Relaxed surfaces of MgCa3ZrHf3O12 (R3)

Miller indices refer to the conventional cell with roughly a = 5.5 Å, c = 29.9 Å. A slab's termination, or an adsorbate's site, needn't be the most stable one. Unless it was free, the lattice is the bulk crystal's, which may come from another functional.

A (0001) slab (6 Ca, 6 Hf, 2 Mg, 24 O and 2 Zr atoms), relaxed in r2SCAN with the first 20 atoms held:
40
Lattice="5.4984 0 0 -2.7492 4.7617 0 0 0 34.0858" pbc="T T F"
Ca 2.749 1.587 12.499
O 0.68 1.471 13.483
O -1.816 3.437 13.483
O 1.135 4.615 13.483
Zr 0 3.174 14.38
Hf 0 0 14.905
O -0.598 1.696 15.851
O 1.579 3.396 15.851
O -0.982 4.431 15.851
Ca 2.749 1.587 16.648
Mg 0 3.174 17.438
O 3.615 0.121 18.38
O 1.046 1.571 18.38
O 3.586 3.07 18.38
Hf 0 0 19.206
Hf 2.749 1.587 19.757
O 1.597 0.198 20.662
O 4.529 1.284 20.662
O 2.122 3.28 20.662
Ca 0 3.174 21.559
Mg 0 0 8.139
O 0.908 1.661 8.442
O -1.765 3.145 8.442
O 0.856 4.718 8.442
Hf 2.749 1.587 9.326
Hf 0 3.174 9.66
O 2.095 0.074 10.687
O 4.387 1.778 10.687
O 1.765 2.91 10.687
Ca 0 0 11.683
Ca 0 0 22.454
O 0.972 1.845 23.411
O -1.638 2.998 23.411
O 0.666 4.681 23.411
Zr 2.749 1.587 24.451
Hf 0 3.174 24.758
O 2.057 0.038 25.753
O 4.437 1.763 25.753
O 1.753 2.961 25.753
Ca 0 0 26.411

A (01-18) slab (12 Ca, 12 Hf, 4 Mg, 48 O and 4 Zr atoms), relaxed in r2SCAN with the first 36 atoms held:
80
Lattice="5.4984 0 0 0 16.1183 0 0 0 26.5681" pbc="T T F"
O 4.871 2.711 11.188
O 0.934 7.029 11.301
O 4.901 10.867 11.307
O 0.866 14.935 11.336
Hf 0 0.82 11.518
Hf 0 8.948 11.606
Mg 0 13.009 11.646
Ca 0 4.965 11.665
Ca 2.749 3.18 11.96
Ca 2.749 11.272 12.001
Hf 2.749 15.349 12.062
Zr 2.749 7.374 12.17
O 1.779 1.138 12.418
O 3.429 5.48 12.512
O 3.586 13.507 12.452
O 1.767 9.271 12.555
O 4.346 0.283 13.086
O 4.329 8.455 13.192
O 1.046 12.326 13.376
O 1.135 4.206 13.509
O 2.122 15.078 14.121
O 3.683 3.277 14.234
O 2.152 7.115 14.24
O 3.615 11.183 14.269
Hf 2.749 5.197 14.538
Hf 2.749 13.187 14.451
Ca 2.749 1.214 14.598
Mg 2.749 9.258 14.579
Ca 0 7.521 14.934
Ca 0 15.547 14.893
Hf 0 11.597 14.994
Zr 0 3.623 15.103
O 0.68 1.728 15.445
O 0.837 9.756 15.385
O 4.529 13.505 15.35
O 4.516 5.519 15.488
O 1.067 3.611 7.638
O 1.062 11.958 7.751
O 2.186 6.46 8.316
O 3.589 10.845 8.436
O 2.303 14.739 8.423
O 3.566 2.431 8.482
Hf 2.579 4.499 8.589
Hf 2.617 12.77 8.746
Ca 2.694 8.753 8.757
Mg 2.66 0.641 8.961
Hf 5.398 2.96 9.091
Ca 0.094 6.818 9.128
Ca 0.087 14.928 9.094
Zr 5.421 11.199 9.177
O 4.499 4.854 9.367
O 0.768 1.069 9.473
O 0.627 9.209 9.471
O 4.49 13.054 9.637
O 1.588 4.089 10.211
O 1.56 12.295 10.327
O 3.875 7.97 10.548
O 3.824 16.066 10.456
O 1.598 12.631 16.016
O 1.598 4.691 16.128
O 3.782 8.554 16.22
O 3.901 0.37 16.369
O 4.918 11.364 17.106
O 4.935 3.42 17.24
O 0.839 7.418 17.208
O 0.965 15.631 17.154
Mg 5.279 5.675 17.325
Hf 0.083 1.401 17.524
Hf 0.039 9.411 17.455
Ca 5.407 13.681 17.499
Ca 2.801 11.719 17.763
Ca 2.813 3.839 17.924
Hf 2.848 7.911 17.857
Zr 2.889 15.966 17.997
O 3.513 6.046 18.187
O 1.864 1.778 18.295
O 1.787 9.743 18.273
O 3.276 13.995 18.279
O 4.282 8.876 18.844
O 4.408 0.752 18.96
